Relaxed surfaces of BaSn2O5 (Pnma)

Miller indices refer to the conventional cell with roughly a = 10.5 Å, b = 4.0 Å, c = 11.3 Å. A slab's termination, or an adsorbate's site, needn't be the most stable one. Unless it was free, the lattice is the bulk crystal's, which may come from another functional.

A (010) slab (12 Ba, 60 O and 24 Sn atoms), relaxed in r2SCAN:
96
Lattice="10.3255 0 0 0 11.3356 0 0 0 26.0554" pbc="T T F"
O 5.538 2.213 7.533
O 0.376 3.455 7.533
O 9.021 0.538 7.741
O 3.858 5.129 7.741
O 8.331 6.571 7.882
O 3.168 10.433 7.882
Sn 4.18 0.818 8.031
Sn 7.364 1.484 7.995
Sn 2.201 4.184 7.995
Sn 9.343 4.85 8.031
O 0.894 5.968 7.993
Ba 4.772 7.425 7.977
Ba 9.935 9.579 7.977
O 6.057 11.035 7.993
O 2.766 2.231 8.294
O 7.928 3.437 8.294
Ba 0.34 1.702 9.793
Ba 5.503 3.965 9.793
O 2.618 7.796 9.84
O 7.781 9.207 9.84
O 6.235 6.46 9.878
Sn 8.086 7.137 9.9
Sn 2.923 9.866 9.9
O 1.072 10.544 9.878
O 4.253 0.392 10.041
O 7.13 1.087 9.999
O 1.968 4.581 9.999
O 9.415 5.276 10.041
Sn 1.093 6.501 9.958
O 9.997 7.895 9.97
O 4.834 9.108 9.97
Sn 6.255 10.502 9.958
Sn 4.061 0.845 12.038
O 9.199 0.82 11.958
Sn 7.393 1.561 12.028
O 5.464 2.239 12.017
O 0.301 3.429 12.017
Sn 2.23 4.107 12.028
O 4.036 4.848 11.958
Sn 9.224 4.823 12.038
O 0.987 6.035 12.002
O 8.293 6.696 11.98
Ba 4.748 7.32 12.026
Ba 9.911 9.683 12.026
O 3.131 10.308 11.98
O 6.15 10.969 12.002
O 2.502 2.069 12.061
O 7.665 3.599 12.061
Ba 0.414 1.652 14.029
Ba 5.577 4.016 14.029
Sn 1.102 6.513 14.017
Sn 8.095 7.229 14.027
O 2.661 7.737 13.994
O 10.024 7.907 14.038
O 4.861 9.096 14.038
O 7.823 9.266 13.994
Sn 2.933 9.775 14.027
Sn 6.265 10.491 14.017
O 4.176 0.367 14.054
O 7.195 1.028 14.076
O 2.032 4.64 14.076
O 9.338 5.301 14.054
O 6.289 6.488 14.097
O 1.127 10.516 14.097
O 0.91 6.06 16.015
O 6.073 10.944 16.015
Sn 4.07 0.834 16.098
O 5.492 2.228 16.085
O 0.329 3.44 16.085
Sn 9.233 4.834 16.098
O 8.358 6.755 16.056
O 3.195 10.249 16.056
O 9.253 0.792 16.177
Sn 7.402 1.47 16.155
O 2.545 2.128 16.215
O 7.707 3.539 16.215
Sn 2.24 4.198 16.155
O 4.091 4.876 16.177
Ba 4.823 7.37 16.262
Ba 9.985 9.633 16.262
O 2.397 7.899 17.762
O 7.56 9.105 17.762
Sn 0.983 6.486 18.024
Sn 6.146 10.518 18.024
O 4.268 0.3 18.062
Ba 0.391 1.757 18.079
Ba 5.554 3.911 18.079
O 9.431 5.367 18.062
Sn 8.125 7.152 18.06
Sn 2.962 9.852 18.06
O 7.157 0.903 18.174
O 1.995 4.765 18.174
O 6.468 6.206 18.314
O 1.305 10.797 18.314
O 9.95 7.881 18.523
O 4.787 9.123 18.523

A (011) slab (12 Ba, 60 O and 24 Sn atoms), relaxed in r2SCAN:
96
Lattice="10.3255 0 0 0 12.055 0 0 0 26.5801" pbc="T T F"
Ba 0.101 0.438 7.874
Ba 5.062 6.466 7.874
O 2.986 0.925 8.167
O 2.177 6.952 8.167
O 9.015 2.356 8.432
O 6.474 8.384 8.432
O 6.05 1.399 8.493
O 5.523 3.902 8.48
O 9.438 7.427 8.493
O 9.965 9.93 8.48
Sn 4.162 2.401 8.809
Sn 1.001 8.429 8.809
Sn 7.33 3.072 9.02
Sn 8.158 9.099 9.02
O 2.777 3.719 9.373
O 2.386 9.747 9.373
O 0.342 4.931 9.656
O 4.821 10.959 9.656
O 7.67 4.956 9.816
Sn 2.221 5.635 9.832
O 7.818 10.984 9.816
Sn 2.942 11.662 9.832
Sn 6.264 0.175 10.108
O 1.089 0.282 10.13
Sn 9.224 6.203 10.108
O 4.073 6.31 10.13
O 4.246 1.399 10.592
O 0.917 7.427 10.592
O 7.132 2.052 10.793
O 8.356 8.079 10.793
Ba 0.44 2.665 10.948
Ba 4.723 8.692 10.948
Ba 5.548 4.79 11.757
Ba 9.94 10.818 11.757
O 2.017 5.422 11.962
O 3.146 11.45 11.962
O 6.153 0.005 12.202
O 9.336 6.032 12.202
Sn 4.062 1.132 12.625
O 9.207 1.081 12.58
O 6.282 7.108 12.58
Sn 1.101 7.16 12.625
Sn 7.397 1.776 12.867
Sn 8.091 7.803 12.867
O 2.519 2.328 13.018
O 2.644 8.356 13.018
O 5.469 2.43 13.129
O 10.019 8.458 13.129
O 0.306 3.597 13.452
O 4.857 9.625 13.452
O 7.682 3.699 13.562
O 7.806 9.727 13.562
Sn 2.234 4.252 13.713
Sn 2.928 10.279 13.713
O 4.044 4.947 14
Sn 9.224 4.895 13.955
Sn 6.264 10.923 13.955
O 1.119 10.974 14
O 0.99 6.023 14.378
O 4.173 12.05 14.378
O 7.18 0.605 14.618
O 8.308 6.633 14.618
Ba 0.385 1.237 14.824
Ba 4.777 7.265 14.824
Ba 5.602 3.363 15.632
Ba 9.886 9.39 15.632
O 1.969 3.976 15.787
O 3.194 10.003 15.787
O 9.408 4.628 15.988
O 6.08 10.656 15.988
O 6.252 5.745 16.45
Sn 1.102 5.852 16.472
O 9.236 11.773 16.45
Sn 4.061 11.88 16.472
Sn 7.384 0.393 16.749
Sn 8.104 6.42 16.749
O 2.507 1.071 16.764
O 2.656 7.099 16.764
O 5.505 1.096 16.924
O 9.983 7.124 16.924
O 7.939 2.308 17.207
O 7.549 8.336 17.207
Sn 2.167 2.956 17.56
Sn 2.996 8.983 17.56
Sn 9.325 3.626 17.771
Sn 6.163 9.654 17.771
O 0.36 2.125 18.1
O 3.852 3.671 18.148
O 0.887 4.628 18.087
O 4.802 8.153 18.1
O 1.311 9.699 18.148
O 4.275 10.656 18.087
O 8.149 5.103 18.414
O 7.339 11.13 18.414
Ba 5.263 5.589 18.706
Ba 10.225 11.617 18.706

A (111) slab (12 Ba, 60 O and 24 Sn atoms), relaxed in r2SCAN:
96
Lattice="11.1105 0 0 1.5146 11.9595 0 0 0 27.9989" pbc="T T F"
O 10.513 5.412 8.193
O 4.622 0.673 8.553
O 2.265 4.828 8.73
Ba 8.12 5.541 8.787
Sn 0.88 6.328 9.005
O 11.288 8.22 9.29
Sn 5.727 1.932 9.541
O 3.559 11.734 9.646
O 7.431 0.602 9.827
O 7.266 3.176 9.776
Sn 3.851 5.28 9.861
Ba 1.603 2.449 9.997
O 4.329 3.291 9.952
O 5.639 5.995 9.953
O 2.7 7.097 10.004
Sn 5.409 11.452 10.059
O 8.481 7.392 10.31
O 6.954 10.238 10.344
Ba 1.399 10.557 10.432
O 10.418 1.261 10.599
Sn 8.674 2.065 10.79
O 11.421 6.033 10.986
Sn 10.173 8.02 11.009
O 5.097 0.863 11.237
Sn 8.373 11.335 11.343
Ba 6.308 7.908 11.55
O 9.807 9.996 11.554
O 8.981 3.902 11.656
O 3.134 5.149 11.792
Sn 2.094 6.981 11.973
O 11.907 8.488 12.025
O 4.855 11.023 12.104
O 7.825 1.09 12.382
O 0.717 3.524 12.382
Sn 10.469 4.983 12.464
Ba 6.267 4.033 12.697
O 9.689 6.897 12.794
O 2.73 2.006 12.895
O 3.564 7.967 12.886
Sn 4.162 0.653 13.103
O 2.155 10.79 13.143
O 7.592 11.212 13.272
Sn 2.466 3.984 13.418
O 1.281 5.899 13.573
Sn 3.83 9.88 13.577
Ba 11.126 1.239 13.701
O 6.949 6.291 13.665
O 5.489 1.781 14.012
O 5.622 8.963 13.986
O 4.162 4.454 14.334
Ba 11.095 9.506 14.298
Sn 7.28 0.865 14.422
O 9.829 4.845 14.426
Sn 8.645 6.761 14.581
O 5.033 11.492 14.727
Sn 6.949 10.091 14.895
O 10.47 11.914 14.856
O 7.546 2.777 15.113
O 8.38 8.738 15.104
O 1.421 3.848 15.205
Ba 4.843 6.711 15.302
Sn 11.752 5.761 15.534
O 10.393 7.22 15.617
O 3.285 9.654 15.617
O 7.77 11.681 15.895
O 10.314 2.256 15.974
Sn 9.016 3.764 16.026
O 7.977 5.595 16.206
O 2.129 6.842 16.343
O 1.303 0.748 16.445
Ba 4.802 2.836 16.449
Sn 4.253 11.368 16.656
O 6.013 9.881 16.762
Sn 0.937 2.724 16.99
O 10.8 4.711 17.013
Sn 2.436 8.679 17.208
O 11.804 9.483 17.4
Ba 9.712 0.188 17.567
O 4.157 0.506 17.655
O 2.629 3.353 17.689
Sn 7.217 11.252 17.94
O 8.411 3.647 17.994
O 5.471 4.75 18.046
O 6.781 7.453 18.046
Ba 9.507 8.295 18.002
Sn 7.26 5.464 18.138
O 3.845 7.568 18.223
O 3.679 10.142 18.172
O 9.066 10.97 18.353
Sn 5.383 8.812 18.458
O 10.933 2.525 18.709
Sn 10.23 4.416 18.993
Ba 2.99 5.203 19.212
O 8.846 5.916 19.269
O 6.488 10.071 19.446
O 11.708 5.332 19.806
